Relaxed structures from a DFT study of H on As's site in GaAlAs2 (P-4m2)

They can include metastable forms and reference structures, such as a clean host or a free molecule. Learned potentials proposed many of the starting structures, and made any amorphous part.

A periodic cell (Al24As47Ga24H, charge +2), relaxed in r2SCAN:
96
Lattice="8.0284 0 -11.3381 4.0142 12.0426 -5.6691 8.0284 4.0142 11.3381" pbc="T T T"
As 10.061 8.034 -12.782
As 10.079 12.028 -12.758
As 14.005 12.026 -12.746
Ga 12.054 8.04 -11.333
Ga 12.039 12.024 -11.281
As 12.084 6.034 -9.913
As 8.044 6.068 -9.902
As 12.047 10.022 -9.888
As 8.054 10.057 -9.942
As 16.041 14.051 -9.943
H 8.034 2.016 -8.973
Al 10.082 6.032 -8.51
Al 10.036 10.041 -8.493
Al 14.064 10.04 -8.502
Al 6.216 2.016 -8.414
Al 9.859 2.012 -8.405
As 6.073 4.047 -7.087
As 10 4.042 -7.08
As 6.049 8.032 -7.106
As 10.036 8.029 -7.097
As 14.06 8.03 -7.105
As 6.081 12.042 -7.14
As 14.041 12.05 -7.098
As 10.016 12.055 -7.089
Ga 12.05 4.01 -5.69
Ga 8.045 8.02 -5.664
Ga 12.053 8.027 -5.689
Ga 16.052 12.048 -5.701
Ga 12.032 12.055 -5.682
Ga 8.034 4.047 -5.611
Ga 8.041 12.038 -5.633
As 4.028 2.013 -4.259
As 4.049 6.013 -4.273
As 12.038 6.019 -4.269
As 12.035 10.037 -4.277
As 16.072 10.039 -4.287
As 16.034 14.04 -4.26
As 11.978 14.053 -4.256
As 8.041 2.016 -4.231
As 8.037 6.043 -4.209
As 4.021 9.996 -4.229
As 8.043 10.025 -4.244
Al 14.077 6.021 -2.913
Al 14.051 10.07 -2.901
Al 14.01 14.051 -2.861
Al 18.032 14.054 -2.852
Al 6.027 2.015 -2.831
Al 10.048 2.021 -2.819
Al 6.025 6.027 -2.813
Al 10.056 6.03 -2.819
Al 6.053 10.031 -2.831
Al 10.055 10.026 -2.832
As 2.068 4.015 -1.477
As 14.012 4.019 -1.479
As 14.018 8.029 -1.482
As 6.014 4.012 -1.41
As 10.051 4.03 -1.406
As 6.025 8.036 -1.414
As 10.066 8.028 -1.406
As 10.021 12.044 -1.446
As 14.056 12.045 -1.449
Ga 16.069 8.472 -0.335
Ga 4.028 4.025 0.032
Ga 8.031 4.019 0.001
Ga 12.047 4.01 0.022
Ga 8.047 8.03 -0.003
Ga 12.059 8.04 0.023
Ga 8.028 12.047 -0.021
Ga 12.04 12.053 -0.043
Ga 16.069 12.092 -0.048
As 3.836 2.012 1.437
As 8.109 6.026 1.413
As 12.238 6.024 1.427
As 8.023 10.045 1.4
As 12.043 10.059 1.397
As 12.051 14.055 1.379
Al 5.932 2.008 2.819
Al 6.083 6.031 2.82
Al 10.144 6.029 2.815
Al 10.033 10.049 2.804
Al 14.031 10.047 2.815
Al 10.034 14.022 2.771
Al 14.063 14.021 2.775
As 6.012 4.018 4.216
As 10.058 4.016 4.213
As 10.07 8.042 4.212
As 10.037 12.049 4.224
Ga 12.049 15.617 5.336
Ga 8.035 4.009 5.612
Ga 12.048 4.037 5.641
Ga 8.049 8.041 5.616
Ga 12.054 8.019 5.643
Ga 12.051 12.005 5.621
As 8.037 6.023 7.023
Al 10.017 6.02 8.435
Al 10.054 10.07 8.443

A periodic cell (Al24As47Ga24H), relaxed in r2SCAN:
96
Lattice="8.0284 0 -11.3381 4.0142 12.0426 -5.6691 8.0284 4.0142 11.3381" pbc="T T T"
Al 10.073 10.046 -14.202
As 10.042 8.032 -12.767
As 10.064 11.997 -12.714
As 14.028 12.015 -12.695
Ga 8.033 7.894 -11.335
Ga 12.038 8.023 -11.325
Ga 8.025 12.006 -11.335
Ga 12.041 12.014 -11.257
As 8.034 5.758 -9.992
As 12.049 6.013 -9.905
As 8.019 9.966 -9.928
As 12.032 10.008 -9.861
As 16.067 14.057 -9.896
H 8.019 2.008 -8.587
Al 6.068 6.019 -8.534
Al 10 6.001 -8.538
Al 10.001 10.034 -8.483
Al 14.058 10.036 -8.481
Al 6.221 2.012 -8.321
Al 9.824 2.008 -8.335
As 6.03 8.031 -7.097
As 10.005 8.01 -7.109
As 14.051 8.021 -7.087
As 14.046 12.047 -7.073
As 6.022 12.063 -7.122
As 10.003 12.052 -7.068
As 6.054 4.07 -7.044
As 10.004 4.051 -7.046
Ga 12.04 4.004 -5.667
Ga 4.022 4.056 -5.656
Ga 8.019 8.036 -5.656
Ga 12.02 8.024 -5.694
Ga 4.024 8.163 -5.657
Ga 12.024 12.042 -5.662
Ga 7.982 12.059 -5.65
Ga 16.064 12.053 -5.665
Ga 8.028 4.059 -5.589
As 4.049 2.007 -4.283
As 12.005 6.021 -4.279
As 12.035 10.021 -4.251
As 16.065 10.031 -4.263
As 4.021 10.297 -4.317
As 8.043 2.017 -4.209
As 4.015 6.093 -4.247
As 8.009 6.057 -4.185
As 8.009 10.041 -4.233
As 11.979 14.044 -4.231
As 16.054 14.055 -4.234
Al 2.054 2 -2.886
Al 14.007 6.019 -2.892
Al 6.022 2.014 -2.816
Al 10.053 2.022 -2.8
Al 5.99 6.032 -2.791
Al 10.036 6.031 -2.809
Al 10.029 10.021 -2.831
Al 14.061 10.017 -2.849
Al 18.059 10.037 -2.836
Al 5.979 10.061 -2.846
Al 14.026 14.036 -2.836
As 2.009 3.986 -1.462
As 14.056 4.048 -1.451
As 14.064 7.995 -1.457
As 6.004 4.01 -1.384
As 10.056 4.032 -1.383
As 10.06 8.028 -1.389
As 6.015 8.056 -1.408
As 10.021 12.037 -1.428
As 14.056 12.018 -1.43
Ga 16.06 4.539 -0.062
Ga 16.069 7.5 -0.067
Ga 3.969 4.001 0.013
Ga 8.032 4.016 0.019
Ga 12.09 4.028 0.016
Ga 8.04 8.04 0.013
Ga 12.097 8.014 0.008
Ga 8.045 12.05 0.026
Ga 12.043 12.035 -0.017
As 8.1 6.029 1.437
As 8.042 10.044 1.447
As 12.065 10.034 1.416
As 12.048 14.047 1.398
As 3.807 2.011 1.473
As 12.255 6.023 1.468
Al 5.915 2.003 2.833
Al 6.053 6.026 2.824
Al 10.154 6.027 2.834
Al 10.067 10.05 2.844
Al 14.041 14.049 2.829
Al 10.064 14.063 2.838
As 6.004 4.016 4.233
As 10.049 4.011 4.233
As 10.06 8.035 4.247
As 10.047 12.064 4.256
Ga 8.026 4.012 5.643
Ga 8.038 8.014 5.661
As 8.033 6.009 7.076

A periodic cell (Al24As47Ga24H, charge -2), relaxed in r2SCAN:
96
Lattice="8.0284 0 -11.3381 4.0142 12.0426 -5.6691 8.0284 4.0142 11.3381" pbc="T T T"
Al 10.028 6.02 -14.161
Al 10.035 10.014 -14.173
As 13.935 12.189 -12.96
As 10.019 8.023 -12.746
As 9.972 11.974 -12.684
Ga 12.071 12.026 -11.384
Ga 12.042 8.005 -11.328
Ga 8.3 0.219 -10.988
Ga 8.31 3.798 -10.983
As 12.019 5.994 -9.921
As 8.021 6.059 -9.917
As 8.016 10.022 -9.886
As 12.039 10.031 -9.923
As 16.058 14.069 -9.919
Al 9.263 2.009 -9.268
H 7.568 1.989 -8.677
Al 9.997 6.014 -8.474
Al 6.025 6.053 -8.51
Al 10.043 10.027 -8.493
Al 14.038 10.03 -8.508
Al 5.984 2.006 -8.267
As 9.925 3.876 -7.284
As 6.006 8.038 -7.075
As 10.049 8.03 -7.064
As 14.038 8.021 -7.089
As 6.025 12.017 -7.112
As 10.064 12.034 -7.086
As 14.043 12.046 -7.093
As 5.969 4.089 -7.025
Ga 11.905 3.983 -5.76
Ga 8.06 4.032 -5.712
Ga 8.026 8.045 -5.655
Ga 16.042 12.039 -5.663
Ga 8.028 12.07 -5.703
Ga 12.045 8.018 -5.629
Ga 12.055 12.022 -5.64
As 8.026 2.008 -4.275
As 4.008 2.009 -4.239
As 4.002 6.031 -4.227
As 8.046 6.022 -4.244
As 12.053 5.978 -4.248
As 4 10.002 -4.246
As 12.075 10.014 -4.187
As 16.044 10.031 -4.236
As 8.007 10.053 -4.242
As 11.969 14.044 -4.23
As 16.03 14.043 -4.23
Al 2.013 1.999 -2.813
Al 6.041 2.004 -2.838
Al 10.03 2.018 -2.848
Al 6.034 6.026 -2.84
Al 10.052 6.022 -2.826
Al 14.057 6.003 -2.757
Al 5.98 10.044 -2.807
Al 10.018 10.031 -2.831
Al 14.001 14.043 -2.83
Al 14.087 9.959 -2.736
As 2.016 4.028 -1.445
As 6.057 4.019 -1.43
As 10.08 4.013 -1.399
As 6.036 8.021 -1.408
As 10.073 8.024 -1.398
As 14.028 12.038 -1.414
As 9.975 12.058 -1.439
As 14.22 4.049 -1.274
As 14.223 7.966 -1.269
Ga 7.894 12.104 -0.098
Ga 4.022 3.976 -0.041
Ga 8.055 4.005 0.005
Ga 12.129 4.013 0.007
Ga 8.043 8.023 0.012
Ga 12.125 8.022 0.004
Ga 11.995 12.05 -0.011
Ga 16.039 12.052 0.017
Ga 16.004 16.034 0.052
As 3.798 2.004 1.399
As 8.05 6.015 1.442
As 12.029 10.043 1.422
As 7.99 10.076 1.375
As 12.015 14.047 1.427
As 12.133 6.018 1.461
Al 5.859 2.008 2.785
Al 6 6.01 2.825
Al 10.075 6.02 2.846
Al 10 10.061 2.808
Al 14.033 14.047 2.84
Al 10.041 14.121 2.896
As 5.959 4 4.234
As 10.01 8.046 4.242
As 10.021 12.053 4.245
As 10.002 4.01 4.262
Ga 7.973 4.011 5.668
Ga 8.01 8.014 5.681
Ga 11.997 8.051 5.706
Ga 12.027 12.041 5.682
As 8.015 6.009 7.107

A periodic cell (Al24As47Ga24H, charge -1, atomic moments summing to 0.5 μB), relaxed in r2SCAN:
96
Lattice="8.0284 0 -11.3381 4.0142 12.0426 -5.6691 8.0284 4.0142 11.3381" pbc="T T T"
Al 10.023 6.025 -14.155
As 13.94 12.163 -12.933
As 10.026 8.025 -12.742
As 9.978 11.974 -12.683
Ga 12.056 12.028 -11.366
Ga 12.054 8.012 -11.332
Ga 8.238 0.254 -11.107
Ga 8.242 3.751 -11.11
As 8.024 5.981 -9.92
As 12.04 5.999 -9.927
As 8.012 10.002 -9.884
As 12.048 10.03 -9.921
As 16.062 14.07 -9.922
Al 9.396 2.008 -9.052
H 7.634 2.01 -8.606
Al 6.022 6.04 -8.507
Al 10.015 6.01 -8.499
Al 10.043 10.025 -8.499
Al 14.05 10.034 -8.51
Al 6.014 2.011 -8.253
As 9.925 3.9 -7.265
As 6.014 8.033 -7.075
As 10.044 8.021 -7.082
As 14.047 8.024 -7.096
As 6.044 12.037 -7.109
As 10.065 12.034 -7.091
As 14.052 12.046 -7.095
As 5.964 4.091 -7.015
Ga 11.94 3.969 -5.771
Ga 8.042 4.032 -5.697
Ga 8.034 8.039 -5.658
Ga 12.045 8.016 -5.654
Ga 12.062 12.022 -5.65
Ga 16.049 12.04 -5.663
Ga 8.044 12.067 -5.692
As 8.034 2.01 -4.268
As 12.041 5.974 -4.28
As 4.018 2.008 -4.247
As 8.049 6.024 -4.242
As 4.001 6.056 -4.219
As 8.022 10.048 -4.247
As 12.073 10.009 -4.207
As 16.053 10.028 -4.241
As 4.009 10.071 -4.244
As 11.985 14.042 -4.24
As 16.038 14.044 -4.233
Al 2.022 2.001 -2.837
Al 6.043 2.006 -2.837
Al 10.038 2.018 -2.843
Al 6.036 6.028 -2.835
Al 10.058 6.02 -2.831
Al 14.046 6 -2.805
Al 6 10.045 -2.822
Al 10.032 10.027 -2.833
Al 14.087 9.973 -2.765
Al 14.011 14.04 -2.834
Al 18.061 14.036 -2.832
As 2.033 4.011 -1.443
As 6.06 4.019 -1.425
As 10.089 4.016 -1.402
As 6.043 8.03 -1.413
As 10.084 8.021 -1.404
As 14.036 12.031 -1.418
As 9.995 12.053 -1.441
As 14.187 4.055 -1.312
As 14.189 7.96 -1.317
Ga 7.927 12.108 -0.094
Ga 4.036 3.978 -0.026
Ga 8.065 4.008 0.002
Ga 12.121 4.019 0.017
Ga 8.057 8.028 0.003
Ga 12.12 8.018 0.009
Ga 12.01 12.044 -0.009
Ga 16.041 12.013 0.015
Ga 16.005 16.024 0.048
As 3.832 2.002 1.411
As 8.069 6.019 1.434
As 12.036 10.04 1.42
As 7.996 10.079 1.367
As 12.026 14.048 1.419
As 12.161 6.021 1.468
Al 5.896 2.005 2.792
Al 6.023 6.016 2.82
Al 10.092 6.024 2.845
Al 10.007 10.065 2.804
Al 14.028 14.043 2.847
Al 10.052 14.104 2.878
As 5.982 4.002 4.223
As 10.016 8.053 4.237
As 10.026 12.056 4.246
As 10.013 4.008 4.253
Ga 7.99 4.012 5.662
Ga 8.017 8.016 5.671
Ga 11.99 8.067 5.711
Ga 12.029 12.075 5.679
As 8.022 6.011 7.095

A periodic cell (Al24As47Ga24H, charge +1, atomic moments summing to 0.4 μB), relaxed in r2SCAN:
96
Lattice="8.0284 0 -11.3381 4.0142 12.0426 -5.6691 8.0284 4.0142 11.3381" pbc="T T T"
As 10.047 8.019 -12.772
As 10.074 12.014 -12.75
As 14.002 12.012 -12.742
Ga 12.045 8.034 -11.329
Ga 12.037 12.018 -11.276
As 8.037 6.03 -9.902
As 12.069 6.027 -9.909
As 8.032 10.04 -9.927
As 12.033 10.016 -9.876
As 16.046 14.044 -9.921
H 8.028 2.074 -8.816
Al 10.068 6.024 -8.499
Al 10.018 10.033 -8.484
Al 14.053 10.035 -8.49
Al 6.231 2.012 -8.392
Al 9.825 2.006 -8.387
As 6.053 4.046 -7.068
As 10.003 4.04 -7.063
As 6.026 8.03 -7.097
As 10.017 8.022 -7.083
As 14.053 8.023 -7.092
As 6.023 12.03 -7.118
As 10.006 12.047 -7.076
As 14.038 12.046 -7.086
Ga 12.043 4.002 -5.67
Ga 8.015 8.027 -5.653
Ga 12.037 8.018 -5.68
Ga 7.992 12.042 -5.662
Ga 16.052 12.05 -5.682
Ga 12.023 12.053 -5.674
Ga 8.026 4.048 -5.606
As 4.025 2.003 -4.262
As 4.039 6.024 -4.273
As 12.025 6.015 -4.258
As 12.018 10.033 -4.269
As 16.063 10.032 -4.271
As 4.011 10.053 -4.269
As 8.027 2.012 -4.223
As 8.02 6.043 -4.199
As 8.015 10.034 -4.237
As 11.971 14.047 -4.239
As 16.045 14.047 -4.247
Al 14.052 5.983 -2.882
Al 14.038 10.056 -2.891
Al 14.017 14.046 -2.856
Al 18.069 14.037 -2.855
Al 6.015 2.007 -2.82
Al 10.04 2.016 -2.816
Al 6.006 6.018 -2.803
Al 10.041 6.021 -2.809
Al 6 10.018 -2.84
Al 10.029 10.023 -2.83
As 2.058 4.001 -1.474
As 14.045 4.005 -1.45
As 14.007 8.016 -1.479
As 6.007 4.005 -1.393
As 10.047 4.02 -1.395
As 6.022 8.028 -1.403
As 10.057 8.024 -1.397
As 10.014 12.038 -1.434
As 14.046 12.036 -1.444
Ga 16.06 8.378 -0.301
Ga 4.01 4.01 0.043
Ga 8.03 4.011 0.012
Ga 12.074 4.014 0.005
Ga 16.053 4.064 -0.018
Ga 8.039 8.024 0.011
Ga 12.057 8.027 0.036
Ga 8.017 12.047 -0.008
Ga 12.034 12.047 -0.027
Ga 16.06 12.072 -0.035
As 8.097 6.019 1.431
As 12.246 6.016 1.446
As 8.017 10.04 1.416
As 12.039 10.05 1.411
As 12.042 14.046 1.394
As 3.812 1.999 1.45
Al 5.912 2 2.826
Al 6.066 6.022 2.832
Al 10.146 6.02 2.82
Al 10.028 10.044 2.823
Al 14.029 10.043 2.831
Al 10.04 14.041 2.81
Al 14.041 14.038 2.811
As 6.007 4.008 4.23
As 10.047 4.011 4.221
As 10.05 8.029 4.224
As 10.029 12.046 4.235
Ga 8.029 4.004 5.634
Ga 12.044 4.017 5.646
Ga 8.036 8.019 5.646
Ga 12.036 12.057 5.648
Ga 12.038 8.023 5.657
As 8.029 6.01 7.057
Al 10.032 5.982 8.46
Al 10.053 10.055 8.452

A periodic cell (Al24As47Ga24H, charge +2), relaxed in r2SCAN:
96
Lattice="8.0284 0 -11.3381 4.0142 12.0426 -5.6691 8.0284 4.0142 11.3381" pbc="T T T"
As 10.048 8.029 -12.755
As 14.034 12.062 -12.776
As 10.068 12.002 -12.728
Ga 12.057 8.041 -11.33
Ga 12.085 12.045 -11.299
As 12.056 6.037 -9.916
As 8.038 6.068 -9.882
As 8.038 10.04 -9.916
As 12.043 10.038 -9.903
As 16.047 14.053 -9.924
H 8.523 2.016 -9.437
Al 9.914 2.009 -8.544
Al 10.074 6.015 -8.487
Al 10.043 10.033 -8.492
Al 14.054 10.034 -8.504
Al 14.055 14.042 -8.497
As 10.023 4.001 -7.104
As 6.045 4.055 -7.057
As 6.035 8.027 -7.088
As 10.035 8.025 -7.089
As 14.047 8.03 -7.095
As 6.072 12.05 -7.106
As 10.03 12.042 -7.084
As 14.043 12.039 -7.089
Ga 12.037 4.003 -5.685
Ga 8.042 8.025 -5.661
Ga 12.046 8.024 -5.674
Ga 12.041 12.048 -5.668
Ga 16.043 12.031 -5.68
Ga 8.068 4.016 -5.634
Ga 8.059 12.04 -5.629
As 12.039 6.015 -4.258
As 12.036 10.034 -4.255
As 16.056 10.032 -4.253
As 4.016 2.015 -4.246
As 8.025 2.014 -4.227
As 4.025 6.022 -4.241
As 8.035 6.029 -4.233
As 4.014 9.995 -4.205
As 8.035 10.028 -4.239
As 16.03 14.032 -4.247
As 12.012 14.05 -4.243
Al 14.064 6.014 -2.888
Al 14.041 10.05 -2.861
Al 18.062 10.057 -2.857
Al 6.02 2.006 -2.819
Al 6.033 6.021 -2.821
Al 10.046 6.019 -2.83
Al 6.052 10.04 -2.813
Al 10.043 10.035 -2.831
Al 14.019 14.045 -2.839
Al 18.02 14.034 -2.846
As 2.059 4.001 -1.436
As 6.022 4.015 -1.413
As 10.025 4.012 -1.422
As 14.006 4.022 -1.436
As 6.023 8.03 -1.419
As 10.027 8.028 -1.422
As 14.008 8.008 -1.434
As 10.023 12.045 -1.429
As 14.039 12.039 -1.426
Ga 16.066 8.412 -0.259
Ga 4.048 4.016 0.04
Ga 8.025 4.011 0.01
Ga 12.006 3.972 0.009
Ga 8.025 8.036 0.007
Ga 12.006 8.074 0.01
Ga 8.019 12.054 -0.018
Ga 12.025 12.052 -0.018
Ga 16.051 12.082 -0.034
As 3.946 2.01 1.438
As 8.033 6.028 1.416
As 12.057 6.025 1.384
As 8.019 10.053 1.411
As 12.024 10.062 1.421
As 12.041 14.058 1.407
Al 5.982 2.005 2.831
Al 6.033 6.023 2.839
Al 10.026 6.022 2.832
Al 10.015 10.04 2.827
Al 14.017 10.048 2.82
Al 10.028 14.024 2.8
Al 14.047 14.026 2.808
Al 13.762 6.022 3.081
As 6.011 4.013 4.238
As 10.037 4.014 4.236
As 10.03 8.032 4.235
As 10.025 12.046 4.246
Ga 12.049 15.664 5.405
Ga 8.019 4.01 5.641
Ga 8.02 8.036 5.649
Ga 12.04 12.007 5.638
Ga 12.016 4.016 5.677
Ga 12.007 8.035 5.679
As 8.027 6.023 7.055
Al 10.009 6.018 8.461

A periodic cell (Al12As23Ga12H, charge +2), relaxed in r2SCAN:
48
Lattice="-4.0142 -8.0284 -5.6691 4.0142 -8.0284 5.6691 -8.0284 4.0142 5.6691" pbc="T T T"
Al -5.895 -6.004 -2.892
As -6.001 -7.991 -1.451
As -2.052 -12.023 -1.449
As -2.028 -8.052 -1.394
As -6.014 -4.02 -1.443
As -2.023 -3.947 -1.398
Ga -4.036 -12.019 0.031
Ga -7.999 -8.003 -0.031
Ga -4.05 -8.005 0.025
Ga -7.992 -4.045 -0.001
Ga -4.05 -4.007 0.012
As -4.011 -10.015 1.426
As -7.997 -6.024 1.415
As -3.988 -6.003 1.423
As 0.014 -6.008 1.436
As -8.014 -1.996 1.369
As -4.015 -1.997 1.415
As -0.005 -10.011 1.466
As -0.008 -1.998 1.452
H -0.508 -14.005 1.862
Al -6.037 -10.017 2.796
Al -9.998 -5.984 2.792
Al -5.99 -5.986 2.822
Al -1.996 -6.002 2.846
Al -6.004 -1.992 2.838
Al -2.039 -10.028 2.865
Al -2.039 -1.98 2.855
Al -9.699 -1.988 3.083
As -5.976 -12.016 4.224
As -5.972 -8.027 4.235
As -1.994 -8.013 4.243
As 1.965 -8.008 4.221
As -6.011 -3.998 4.245
As -1.989 -3.993 4.237
As -6.007 0.019 4.236
Ga -8.031 -7.648 5.403
Ga -8.024 3.641 5.375
Ga -3.995 -3.989 5.647
Ga -3.977 -7.971 5.683
Ga -0.019 -8.015 5.7
Ga -8 -3.979 5.675
Ga -7.993 -0.007 5.674
As -3.964 -5.982 7.084
As 0.075 -6.006 7.089
As -3.999 -1.98 7.051
Al -5.975 -6.01 8.46
Al -1.94 -6.02 8.477
Al -5.971 -1.987 8.468

A periodic cell (Al24As47Ga24H, charge +2), relaxed in r2SCAN:
96
Lattice="8.0284 0 -11.3381 4.0142 12.0426 -5.6691 8.0284 4.0142 11.3381" pbc="T T T"
As 10.049 8.027 -12.755
As 10.054 12.065 -12.774
As 14.032 11.996 -12.724
Ga 12.056 8.05 -11.337
Ga 12.009 12.051 -11.304
As 12.075 6.049 -9.912
As 8.034 6.073 -9.882
As 12.046 10.042 -9.905
As 8.048 10.058 -9.934
As 16.052 14.051 -9.916
H 7.524 2.029 -9.458
Al 6.139 2.012 -8.551
Al 10.08 6.035 -8.514
Al 10.042 10.028 -8.499
Al 14.056 10.036 -8.504
Al 14.05 14.044 -8.492
Al 10.349 2.007 -8.236
As 6.031 3.995 -7.104
As 10.014 4.062 -7.051
As 6.034 8.031 -7.09
As 10.046 8.023 -7.086
As 14.057 8.032 -7.095
As 10.045 12.037 -7.085
As 14.052 12.038 -7.09
As 6.068 12.053 -7.1
Ga 8.042 8.005 -5.672
Ga 12.06 8.029 -5.675
Ga 12.056 12.047 -5.664
Ga 16.052 12.038 -5.673
Ga 7.987 4.011 -5.637
Ga 12.076 4.025 -5.644
Ga 8.066 11.993 -5.649
As 4.023 2.014 -4.25
As 12.048 10.037 -4.254
As 8.022 2.013 -4.225
As 4.026 5.997 -4.249
As 8.034 6.021 -4.232
As 12.049 6.035 -4.236
As 4.017 9.984 -4.206
As 8.053 10.008 -4.243
As 16.065 10.034 -4.25
As 16.058 14.042 -4.246
As 12.036 14.052 -4.243
Al 14.082 6.018 -2.875
Al 14.051 10.056 -2.859
Al 6.014 2.006 -2.819
Al 6.027 6.021 -2.826
Al 10.041 6.016 -2.825
Al 6.063 10.013 -2.841
Al 10.057 10.025 -2.829
Al 10.046 14.045 -2.822
Al 14.048 14.049 -2.84
Al 18.035 14.058 -2.815
As 2.048 3.992 -1.425
As 6.034 4.016 -1.411
As 10.035 4.011 -1.418
As 13.999 4.022 -1.435
As 6.03 8.028 -1.414
As 10.038 8.025 -1.419
As 14 8.018 -1.438
As 10.039 12.035 -1.425
As 14.039 12.044 -1.428
Ga 16.044 8.41 -0.252
Ga 8.039 4.017 0.015
Ga 12.006 4.016 0.038
Ga 4.05 4.06 0.019
Ga 8.039 8.022 0.007
Ga 12.01 8.031 0.031
Ga 8.063 12.027 0.023
Ga 12.042 12.043 -0.003
Ga 16.051 12.089 -0.037
As 4.009 2.008 1.389
As 8.061 6.024 1.428
As 12.107 6.028 1.436
As 8.034 10.028 1.428
As 12.046 10.047 1.422
As 12.05 14.058 1.413
Al 6.057 6.027 2.837
Al 10.076 6.022 2.83
Al 10.042 10.031 2.833
Al 10.039 14.022 2.811
Al 14.064 14.029 2.805
Al 14.026 10.027 2.852
As 6.022 4.018 4.241
As 10.042 4.013 4.233
As 10.04 8.027 4.239
As 10.028 12.039 4.246
Ga 12.034 15.658 5.406
Ga 8.039 4.007 5.645
Ga 12.046 4.038 5.64
Ga 8.035 8.041 5.648
Ga 12.042 8.016 5.644
Ga 12.041 11.992 5.643
As 8.037 6.025 7.056
Al 10.024 6.018 8.457
Al 10.043 10.053 8.485

A periodic cell (Al12As23Ga12H, charge +2), relaxed in r2SCAN:
48
Lattice="-4.0142 -8.0284 -5.6691 4.0142 -8.0284 5.6691 -8.0284 4.0142 5.6691" pbc="T T T"
H -4.67 -6.638 -4.234
Al -5.967 -6.172 -2.98
As -5.954 -4.111 -1.547
As -2.04 -12.014 -1.436
As -6.003 -8.064 -1.448
As -2.01 -8.053 -1.391
As -1.998 -3.962 -1.409
Ga -7.99 -4.076 -0.082
Ga -4.046 -12.02 0.016
Ga -8.013 -8.016 -0.017
Ga -4.042 -8.018 0.022
Ga -4.034 -4.03 -0.012
Ga -0.133 -0.013 0.078
As -7.962 -2.022 1.335
As -4.027 -10.03 1.426
As -8.005 -6.017 1.397
As -3.996 -6.014 1.41
As 0.013 -5.981 1.437
As -4.008 -2.011 1.387
As 0.02 -9.982 1.484
As -0.018 -1.995 1.47
Al -2.036 -10.06 2.836
Al -6.042 -10.02 2.83
Al -10.007 -5.988 2.793
Al -5.998 -5.971 2.803
Al -2.003 -6.036 2.833
Al -5.98 -1.982 2.826
Al -2.037 -2.055 2.853
Al -9.581 -2.004 3.103
As -2.028 -8.05 4.229
As -5.966 -7.995 4.227
As -6.009 -3.988 4.235
As -2.011 -4.046 4.246
As -6.003 0.028 4.235
As -6.094 -11.957 4.336
As 1.962 -7.979 4.26
Ga -8.012 -7.58 5.385
Ga -3.987 -7.971 5.693
Ga -0.058 -8.017 5.67
Ga -7.987 -3.957 5.677
Ga -4.007 -3.997 5.66
Ga -7.986 0.032 5.674
As -3.98 -5.98 7.099
As -0.009 -6.006 7.081
As -4.003 -1.99 7.067
Al -5.954 -5.985 8.511
Al -5.986 -1.982 8.482
Al -2.008 -5.961 8.559

A periodic cell (Al24As47Ga24H), relaxed in r2SCAN:
96
Lattice="8.0284 0 -11.3381 4.0142 12.0426 -5.6691 8.0284 4.0142 11.3381" pbc="T T T"
As 13.943 12.205 -12.942
As 10.039 8.024 -12.756
As 9.971 11.965 -12.673
Ga 12.056 12.041 -11.371
Ga 12.053 8.034 -11.334
Ga 8.354 3.665 -11.022
As 16.022 14.053 -9.965
As 8.047 5.975 -9.948
As 12.047 6.019 -9.935
As 8.025 10.007 -9.903
As 12.049 10.053 -9.923
Al 9.544 2.219 -8.864
H 7.689 1.848 -8.658
Al 6.048 6.024 -8.534
Al 10.021 6.066 -8.517
Al 14.057 10.04 -8.526
Al 10.041 10.061 -8.503
Al 6.063 1.969 -8.279
As 9.95 4.023 -7.17
As 6.019 8.02 -7.09
As 14.047 8.034 -7.111
As 10.048 8.061 -7.092
As 14.04 12.043 -7.103
As 6.076 12.056 -7.135
As 10.038 12.06 -7.076
As 6 4.064 -7.05
Ga 11.987 4 -5.739
Ga 8.022 4.053 -5.659
Ga 8.04 8.049 -5.675
Ga 12.05 8.036 -5.67
Ga 16.037 12.029 -5.68
Ga 12.055 12.028 -5.647
Ga 8.049 12.081 -5.628
As 4.02 2.014 -4.253
As 8.031 2.018 -4.266
As 12.042 6.012 -4.275
As 16.057 10.03 -4.252
As 12.005 14.057 -4.251
As 4.011 6.042 -4.228
As 8.043 6.057 -4.236
As 3.998 10.027 -4.223
As 8.04 10.049 -4.244
As 12.09 10.014 -4.206
As 16.028 14.033 -4.248
Al 6.037 2.02 -2.839
Al 10.028 2.015 -2.842
Al 10.057 6.038 -2.833
Al 6.034 6.051 -2.835
Al 14.056 6.063 -2.844
Al 14.106 9.949 -2.757
Al 10.056 10.024 -2.833
Al 18.055 10.041 -2.837
Al 6.036 10.09 -2.829
Al 14.013 14.031 -2.835
Al 18.014 14.041 -2.822
As 2.042 4.029 -1.452
As 14.004 4.013 -1.465
As 10.01 12.055 -1.453
As 6.061 4.037 -1.438
As 10.059 4.027 -1.42
As 10.093 8.028 -1.399
As 6.031 8.066 -1.429
As 14.042 12.02 -1.427
As 14.244 7.948 -1.28
Ga 7.937 12.095 -0.128
Ga 4.045 4.003 -0.046
Ga 8.05 4.024 -0.004
Ga 12.043 4.011 0.037
Ga 8.054 8.04 -0.012
Ga 12.145 8.009 -0.003
Ga 12.024 12.032 -0.021
Ga 16.048 12.008 -0.004
Ga 15.997 16.028 0.045
As 3.863 2.049 1.431
As 8.072 6.035 1.42
As 12.051 10.034 1.409
As 8.005 10.091 1.353
As 12.035 14.051 1.398
As 12.179 6.016 1.463
Al 5.935 2.011 2.791
Al 6.031 6.027 2.808
Al 10.099 6.02 2.829
Al 10.019 10.044 2.784
Al 10.009 14.022 2.775
Al 14.044 14.018 2.812
As 5.99 4.012 4.215
As 10.019 4.006 4.239
As 10.029 8.042 4.224
As 10.011 12.041 4.221
Ga 12.052 15.724 5.389
Ga 7.999 4.018 5.638
Ga 8.021 8.032 5.646
Ga 12.024 12.018 5.639
Ga 12.014 8.054 5.677
As 8.023 6.024 7.065
Al 10.035 6.065 8.468
